Relaxed crystal structures

Ni2N (P4/mmm), relaxed in r2SCAN:
{"group": "P4/mmm", "cell": {"a": 2.778, "c": 3.628}, "sites": [["Ni", "1a", 0, 0, 0], ["Ni", "1d", 0.5, 0.5, 0.5], ["N", "1b", 0, 0, 0.5]]}

Sr3Ni7N4 (Immm), relaxed in r2SCAN:
{"group": "Immm", "cell": {"a": 3.773, "b": 7.08, "c": 16.503}, "sites": [["Sr", "2a", 0, 0, 0], ["Sr", "4i", 0, 0, 0.2253], ["Ni", "2c", 0.5, 0.5, 0], ["Ni", "4j", 0.5, 0, 0.3937], ["Ni", "8l", 0, 0.2543, 0.3837], ["N", "4i", 0, 0, 0.3873], ["N", "4j", 0.5, 0, 0.1173]]}

Sr3Ni7N4 (Immm), relaxed in PBEsol:
{"group": "Immm", "cell": {"a": 3.743, "b": 7.012, "c": 16.388}, "sites": [["Sr", "2a", 0, 0, 0], ["Sr", "4i", 0, 0, 0.2262], ["Ni", "2c", 0.5, 0.5, 0], ["Ni", "4j", 0.5, 0, 0.3947], ["Ni", "8l", 0, 0.2537, 0.3844], ["N", "4i", 0, 0, 0.3871], ["N", "4j", 0.5, 0, 0.1174]]}

BaNiN (Pnma), relaxed in r2SCAN:
{"group": "Pnma", "cell": {"a": 9.647, "b": 13.664, "c": 5.422}, "sites": [["Ba", "4c", 0.0053, 0.25, 0.0195], ["Ba", "8d", 0.1729, 0.0874, 0.4716], ["Ni", "4a", 0, 0, 0], ["Ni", "8d", 0.1444, 0.6624, 0.4387], ["N", "4c", 0.282, 0.25, 0.1512], ["N", "8d", 0.0721, 0.5769, 0.2252]]}

Ba2Ni3N2 (Aea2), relaxed in PBEsol:
{"group": "Aea2", "cell": {"a": 7.269, "b": 10.298, "c": 7.017}, "sites": [["Ba", "8b", 0.0945, 0.1657, 0], ["Ni", "4a", 0, 0, 0.4748], ["Ni", "8b", 0.243, 0.4207, 0.7529], ["N", "8b", 0.2237, 0.422, 0.0049]]}
